Relaxed structures: Fm-3m Na2S(111) on R-3c Al2O3(01-12)

4 cells of Na2S(111) on 3 of Al2O3(01-12), with [10-1] along [2-1-10]; the film is strained by +3.7% and −3.3% in the plane and +0.1% along its normal. The learned potential PET-MAD placed the film on the substrate, for up to three pairs of terminations. DFT then relaxed up to 6 Å on each side of the interface, with the rest of the substrate held and the rest of the film rigid, and the same atoms of each slab alone.

The interface (60 Al, 40 Na, 90 O and 20 S atoms), relaxed in r2SCAN+rVV10:
210
Lattice="4.7491 0 0 0 15.3436 0 0 0 48" pbc="T T F"
O 3.141 1.017 6.733
O 3.983 3.575 6.735
O 3.141 6.132 6.733
O 3.983 8.689 6.735
O 3.141 11.246 6.733
O 3.983 13.803 6.735
Al 4.614 0.123 7.142
Al 2.51 2.68 7.142
Al 4.614 5.237 7.142
Al 2.51 7.795 7.142
Al 4.614 10.352 7.142
Al 2.51 12.909 7.142
O 0.93 1.597 7.648
O 1.445 4.154 7.648
O 0.93 6.712 7.648
O 1.445 9.268 7.648
O 0.93 11.826 7.648
O 1.445 14.383 7.648
Al 2.357 0.474 8.423
Al 0.019 3.032 8.424
Al 2.357 5.589 8.423
Al 0.019 8.146 8.424
Al 2.357 10.703 8.423
Al 0.019 13.261 8.424
O 3.11 2.291 8.872
O 4.014 4.849 8.873
O 3.11 7.406 8.872
O 4.014 9.964 8.873
O 3.11 12.521 8.872
O 4.014 15.078 8.873
O 1.638 0.562 10.149
O 0.736 3.118 10.149
O 1.638 5.676 10.149
O 0.736 8.232 10.149
O 1.638 10.791 10.149
O 0.736 13.347 10.149
Al 2.376 2.348 10.535
Al 4.748 4.905 10.536
Al 2.376 7.463 10.535
Al 4.748 10.02 10.536
Al 2.376 12.577 10.535
Al 4.748 15.134 10.536
O 3.829 1.233 11.243
O 3.295 3.791 11.243
O 3.829 6.348 11.243
O 3.295 8.905 11.243
O 3.829 11.462 11.243
O 3.295 14.02 11.243
Al 2.375 0.119 11.951
Al 0 2.676 11.951
Al 2.375 5.233 11.951
Al 0 7.79 11.951
Al 2.375 10.348 11.951
Al 0 12.905 11.951
O 1.647 1.909 12.306
O 0.727 4.466 12.306
O 1.647 7.023 12.306
O 0.727 9.58 12.306
O 1.647 12.138 12.306
O 0.727 14.695 12.306
O 3.102 0.206 13.651
O 4.022 2.763 13.651
O 3.102 5.32 13.651
O 4.022 7.878 13.651
O 3.102 10.435 13.651
O 4.022 12.992 13.651
Al 2.375 1.996 14.006
Al 0 4.553 14.006
Al 2.375 7.11 14.006
Al 0 9.668 14.006
Al 2.375 12.225 14.006
Al 0 14.782 14.006
O 0.92 0.881 14.714
O 1.454 3.438 14.714
O 0.92 5.996 14.714
O 1.454 8.553 14.714
O 0.92 11.11 14.714
O 1.454 13.667 14.714
Al 0 2.323 15.422
Al 2.375 4.881 15.422
Al 0 7.438 15.422
Al 2.375 9.995 15.422
Al 0 12.552 15.422
Al 2.375 15.11 15.422
O 3.102 1.556 15.778
O 4.022 4.114 15.778
O 3.102 6.671 15.778
O 4.022 9.228 15.778
O 3.102 11.785 15.778
O 4.022 14.343 15.778
O 0.727 2.411 17.123
O 1.647 4.968 17.123
O 0.727 7.525 17.123
O 1.647 10.082 17.123
O 0.727 12.64 17.123
O 1.647 15.197 17.123
Al 2.375 1.643 17.478
Al 0 4.201 17.478
Al 2.375 6.758 17.478
Al 0 9.315 17.478
Al 2.375 11.873 17.478
Al 0 14.43 17.478
O 3.815 0.526 18.176
O 3.291 3.085 18.168
O 3.839 5.643 18.167
O 3.309 8.198 18.175
O 3.833 10.757 18.168
O 3.285 13.315 18.167
Al 4.73 1.963 18.884
Al 2.369 4.533 18.864
Al 0.016 7.077 18.896
Al 2.393 9.634 18.885
Al 0.006 12.204 18.864
Al 2.358 14.748 18.895
O 1.61 1.195 19.276
O 0.731 3.752 19.274
O 1.669 6.321 19.278
O 0.763 8.867 19.277
O 1.644 11.424 19.275
O 0.706 13.993 19.277
O 3.963 2.014 20.549
O 3.115 4.584 20.509
O 3.16 9.687 20.55
O 4.01 12.256 20.509
O 4.085 7.147 20.581
O 3.038 14.819 20.582
Al 2.302 1.203 20.999
Al 4.744 3.854 20.971
Al 2.45 6.434 21.001
Al 0.072 8.873 21.001
Al 2.382 11.524 20.971
Al 4.674 14.105 21
O 0.956 5.255 21.742
O 1.42 12.927 21.742
O 0.849 0.171 21.799
O 1.397 2.694 21.776
O 1.525 7.843 21.8
O 0.979 10.366 21.78
Al 2.441 4.199 22.164
Al 4.684 11.871 22.165
Al 4.534 1.644 22.264
Al 2.589 9.316 22.267
Al 0.014 6.71 22.559
Al 2.363 14.383 22.551
O 3.066 0.757 22.729
O 3.916 3.328 22.652
O 3.189 5.827 22.66
O 4.057 8.429 22.729
O 3.209 11.001 22.652
O 3.935 13.5 22.66
Na 3.826 4.644 24.526
Na 3.292 12.319 24.524
Na 1.861 1.413 24.581
Na 0.501 9.093 24.582
S 0.897 6.402 24.985
S 1.467 14.069 25.001
S 4.029 2.403 25.805
S 3.066 10.071 25.79
Na 3.229 7.443 26.122
Na 3.882 15.116 26.134
Na 1.47 3.744 26.546
Na 0.895 11.436 26.539
Na 1.036 6.391 28.221
Na 1.328 14.065 28.226
Na 3.674 2.448 28.417
Na 3.437 10.118 28.403
S 3.477 7.529 29.182
S 3.638 15.201 29.186
S 1.246 3.795 29.278
S 1.117 11.469 29.271
Na 1.182 1.162 30.177
Na 3.557 4.997 30.177
Na 1.182 8.833 30.177
Na 3.557 12.669 30.177
Na 1.182 3.771 32.039
Na 3.557 7.607 32.039
Na 1.182 11.443 32.039
Na 3.557 15.279 32.039
S 1.182 1.189 32.981
S 3.556 5.025 32.981
S 1.182 8.861 32.981
S 3.556 12.697 32.981
Na 3.557 2.44 33.919
Na 1.182 6.276 33.919
Na 3.557 10.112 33.919
Na 1.182 13.948 33.919
Na 1.182 1.214 35.782
Na 3.557 5.05 35.782
Na 1.182 8.886 35.782
Na 3.557 12.722 35.782
S 3.556 2.467 36.724
S 1.182 6.303 36.724
S 3.556 10.139 36.724
S 1.182 13.975 36.724
Na 1.175 3.713 37.657
Na 3.55 7.549 37.657
Na 1.175 11.385 37.657
Na 3.55 15.221 37.657
Na 3.565 2.504 39.502
Na 1.191 6.34 39.502
Na 3.565 10.175 39.502
Na 1.191 14.011 39.502
S 1.185 3.758 40.486
S 3.56 7.594 40.486
S 1.185 11.43 40.486
S 3.56 15.266 40.486
Na 1.184 1.175 41.34
Na 3.558 5.011 41.34
Na 1.184 8.847 41.34
Na 3.558 12.683 41.34

The strained slab of Fm-3m Na2S(111) alone (40 Na and 20 S atoms), relaxed in r2SCAN+rVV10:
60
Lattice="4.7491 0 0 0 15.3436 0 0 0 30.24" pbc="T T F"
Na 1.177 1.196 6.769
Na 3.554 5.032 6.774
Na 1.179 8.868 6.776
Na 3.556 12.705 6.778
S 3.553 2.45 7.623
S 1.18 6.287 7.623
S 3.558 10.123 7.624
S 1.184 13.961 7.627
Na 1.178 3.711 8.6
Na 3.547 7.545 8.605
Na 1.184 11.383 8.606
Na 3.556 15.219 8.605
Na 3.553 2.501 10.442
Na 1.18 6.34 10.437
Na 3.553 10.175 10.437
Na 1.179 14.013 10.44
S 1.18 3.752 11.38
S 3.555 7.588 11.381
S 1.179 11.423 11.381
S 3.556 15.259 11.383
Na 1.179 1.165 12.307
Na 3.554 5.001 12.307
Na 1.179 8.837 12.307
Na 3.554 12.672 12.307
Na 1.179 3.775 14.17
Na 3.554 7.611 14.17
Na 1.179 11.447 14.17
Na 3.554 15.282 14.17
S 1.179 1.192 15.111
S 3.554 5.028 15.111
S 1.179 8.864 15.111
S 3.554 12.7 15.111
Na 3.554 2.443 16.049
Na 1.179 6.279 16.049
Na 3.554 10.115 16.049
Na 1.179 13.951 16.049
Na 1.179 1.217 17.912
Na 3.554 5.053 17.912
Na 1.179 8.889 17.912
Na 3.554 12.725 17.912
S 3.554 2.471 18.854
S 1.179 6.307 18.854
S 3.554 10.143 18.854
S 1.179 13.978 18.854
Na 1.173 3.716 19.788
Na 3.547 7.552 19.788
Na 1.173 11.388 19.788
Na 3.547 15.224 19.788
Na 3.562 2.507 21.633
Na 1.188 6.343 21.633
Na 3.562 10.179 21.633
Na 1.188 14.015 21.633
S 1.182 3.761 22.616
S 3.557 7.597 22.616
S 1.182 11.433 22.616
S 3.557 15.269 22.616
Na 1.181 1.178 23.471
Na 3.555 5.014 23.471
Na 1.181 8.85 23.471
Na 3.555 12.686 23.471
